Relaxed point defects in TaMoC (P31m)

Each is one defect in a periodic cell, named by the atoms that it adds and removes. Nearby atoms may have rearranged, and its site needn't be the most stable one. Unless it was free, the lattice is the bulk crystal's, which may come from another functional.

Cu in place of one Ta atom (C24CuMo24Ta23), relaxed in r2SCAN:
72
Lattice="0 0 -9.7061 -5.2901 -9.1627 0 -5.2901 9.1627 0" pbc="T T T"
Cu -8.75 0.002 -8.595
Ta -6.157 -7.656 -8.507
Ta -6.16 -4.591 -8.5
Ta -8.819 -2.997 -8.518
Ta -3.533 -3.044 -8.497
Ta -6.22 -1.535 -8.483
Ta -0.867 -1.503 -8.507
Ta -3.517 0.002 -8.515
Ta -6.22 1.539 -8.483
Ta -8.819 3 -8.519
Ta -3.533 3.048 -8.497
Ta -6.16 4.595 -8.5
C -5.273 -6.121 -7.227
C -5.293 -3.048 -7.232
C -7.973 -1.51 -7.244
C -2.639 -1.52 -7.232
C -7.973 1.514 -7.243
C -2.639 1.524 -7.232
C -5.293 3.052 -7.232
C -5.274 6.125 -7.227
Mo -7.041 -6.118 -6.061
Mo -4.417 -4.578 -6.05
Mo -4.396 -1.538 -6.05
Mo -7.071 0.002 -6.077
Mo -1.768 0.002 -6.051
Mo -4.396 1.542 -6.05
Mo -4.417 4.582 -6.05
Mo -7.041 6.121 -6.061
Mo -7.018 -3.049 -6.023
Mo -9.648 -1.573 -6.017
Mo -9.648 1.577 -6.017
Mo -7.018 3.053 -6.023
C -2.643 -4.574 -4.924
C -10.556 0.002 -4.938
C -5.3 0.002 -4.935
C -2.643 4.578 -4.924
Ta -3.53 -3.037 -3.65
Ta -6.181 -1.531 -3.655
Ta -3.515 0.002 -3.652
Ta -6.181 1.535 -3.655
Ta -3.53 3.041 -3.65
Ta -6.164 -7.632 -3.639
Ta -6.161 -4.586 -3.645
Ta -8.819 -3.043 -3.642
Ta -8.805 0.002 -3.642
Ta -8.819 3.047 -3.642
Ta -6.161 4.59 -3.645
Ta -6.164 7.636 -3.639
C -5.287 -6.12 -2.355
C -5.294 -3.05 -2.374
C -7.945 -1.531 -2.363
C -2.647 -1.523 -2.371
C -7.945 1.535 -2.363
C -2.647 1.527 -2.371
C -5.294 3.054 -2.375
C -5.287 6.124 -2.355
Mo -6.985 0.002 -1.278
Mo -4.425 -4.574 -1.193
Mo -7.048 -3.035 -1.189
Mo -1.754 -3.023 -1.185
Mo -9.69 -1.535 -1.161
Mo -4.405 -1.539 -1.194
Mo -1.802 0.002 -1.205
Mo -9.69 1.539 -1.161
Mo -4.405 1.543 -1.194
Mo -7.048 3.038 -1.189
Mo -1.754 3.027 -1.185
Mo -4.425 4.578 -1.193
C -2.649 -4.58 -0.063
C -2.649 4.584 -0.063
C -10.535 0.002 -0.023
C -5.312 0.002 -0.047

Cu in place of one Mo atom (C24CuMo23Ta24), relaxed in r2SCAN:
72
Lattice="0 0 -9.7061 -5.2901 -9.1627 0 -5.2901 9.1627 0" pbc="T T T"
Ta -6.174 -7.629 -8.502
Ta -3.56 -6.094 -8.521
Ta -6.163 -4.575 -8.497
Ta -3.54 -3.036 -8.507
Ta -6.228 -1.54 -8.508
Ta -3.535 0 -8.506
Ta -6.228 1.54 -8.508
Ta -3.54 3.036 -8.507
Ta -6.163 4.575 -8.497
Ta -3.56 6.094 -8.521
Ta -6.174 7.629 -8.502
Ta -8.801 0 -8.444
C -5.288 -6.101 -7.223
C -5.278 -3.029 -7.219
C -7.922 -1.553 -7.219
C -2.645 -1.525 -7.231
C -2.645 1.525 -7.231
C -7.922 1.553 -7.219
C -5.278 3.029 -7.219
C -5.288 6.101 -7.223
Mo -7.047 -6.116 -6.058
Mo -7.04 -3.069 -6.076
Mo -9.665 -1.572 -6.053
Mo -1.762 0 -6.053
Mo -9.665 1.572 -6.053
Mo -7.04 3.069 -6.076
Mo -7.047 6.116 -6.058
Mo -4.432 -4.578 -6.036
Mo -4.363 -1.565 -6.013
Cu -7.133 0 -5.968
Mo -4.363 1.565 -6.013
Mo -4.432 4.578 -6.036
C -5.344 0 -4.993
C -2.644 -4.577 -4.918
C -10.553 0 -4.95
C -2.644 4.577 -4.918
Ta -6.173 -7.63 -3.653
Ta -6.149 -4.585 -3.657
Ta -8.817 -3.039 -3.657
Ta -3.53 -3.038 -3.652
Ta -6.176 -1.511 -3.683
Ta -6.176 1.511 -3.683
Ta -8.817 3.039 -3.657
Ta -3.53 3.038 -3.652
Ta -6.149 4.585 -3.657
Ta -6.173 7.63 -3.653
Ta -8.84 0 -3.588
Ta -3.497 0 -3.642
C -5.285 -6.112 -2.369
C -5.293 -3.038 -2.386
C -7.929 -1.531 -2.366
C -2.643 -1.523 -2.364
C -7.929 1.531 -2.366
C -2.643 1.523 -2.364
C -5.293 3.038 -2.386
C -5.285 6.112 -2.369
Mo -7.04 -6.129 -1.197
Mo -4.416 -4.57 -1.211
Mo -7.045 -3.044 -1.204
Mo -9.685 -1.543 -1.178
Mo -4.41 -1.538 -1.199
Mo -7.068 0 -1.201
Mo -1.784 0 -1.184
Mo -9.685 1.543 -1.178
Mo -4.41 1.538 -1.199
Mo -7.045 3.044 -1.204
Mo -4.416 4.57 -1.211
Mo -7.04 6.129 -1.197
C -2.642 -4.574 -0.081
C -10.568 0 -0.062
C -5.302 0 -0.074
C -2.642 4.574 -0.081

Cu in place of one C atom (C23CuMo24Ta24), relaxed in r2SCAN:
72
Lattice="0 0 -9.7061 -5.2901 -9.1627 0 -5.2901 9.1627 0" pbc="T T T"
Ta -6.168 -7.635 -8.451
Ta -6.148 -4.582 -8.513
Ta -8.811 -3.056 -8.525
Ta -3.531 -3.033 -8.513
Ta -6.182 -1.541 -8.513
Ta -8.815 0.002 -8.45
Ta -3.528 0.002 -8.525
Ta -6.182 1.545 -8.513
Ta -3.53 3.037 -8.513
Ta -8.811 3.06 -8.525
Ta -6.148 4.586 -8.513
Ta -6.168 7.638 -8.451
C -5.287 -3.052 -7.275
C -5.286 3.056 -7.276
C -5.275 -6.063 -7.23
C -7.901 -1.557 -7.229
C -2.685 -1.537 -7.23
C -2.685 1.54 -7.23
C -7.9 1.561 -7.229
C -5.275 6.066 -7.231
Mo -7.018 -6.163 -6.041
Mo -4.4 -4.504 -6.036
Mo -6.988 -3.094 -6.036
Mo -4.472 -1.558 -6.036
Mo -7.117 0.002 -6.04
Mo -4.472 1.562 -6.036
Mo -6.988 3.098 -6.036
Mo -4.399 4.508 -6.036
Mo -7.018 6.166 -6.042
Mo -4.173 -7.229 -5.94
Mo -9.463 -1.93 -5.941
Mo -2.224 0.002 -5.942
Cu -10.575 0.002 -5.688
C -7.9 -4.635 -4.908
C -5.35 0.002 -4.908
C -7.9 4.639 -4.908
Ta -6.116 -4.605 -3.654
Ta -3.527 -2.994 -3.654
Ta -6.217 -1.558 -3.654
Ta -6.217 1.562 -3.654
Ta -3.527 2.998 -3.654
Ta -6.115 4.609 -3.654
Ta -6.169 -7.633 -3.639
Ta -8.781 -3.108 -3.605
Ta -8.812 0.002 -3.639
Ta -3.587 0.002 -3.605
Ta -8.781 3.112 -3.605
Ta -6.169 7.637 -3.639
C -5.28 -6.126 -2.353
C -5.287 -3.052 -2.379
C -7.952 -1.521 -2.353
C -2.628 -1.51 -2.353
C -7.952 1.525 -2.353
C -2.628 1.514 -2.353
C -5.287 3.056 -2.379
C -5.28 6.13 -2.353
Mo -7.027 -6.146 -1.168
Mo -4.416 -4.571 -1.193
Mo -7.037 -3.047 -1.193
Mo -9.682 -1.547 -1.153
Mo -4.406 -1.539 -1.193
Mo -7.096 0.002 -1.168
Mo -1.785 0.002 -1.153
Mo -4.407 1.543 -1.193
Mo -9.682 1.551 -1.153
Mo -7.037 3.05 -1.193
Mo -4.416 4.575 -1.193
Mo -7.027 6.15 -1.168
C -7.923 -4.594 -0.083
C -5.303 0.002 -0.083
C -7.923 4.598 -0.083
C -10.577 0.002 -0.043
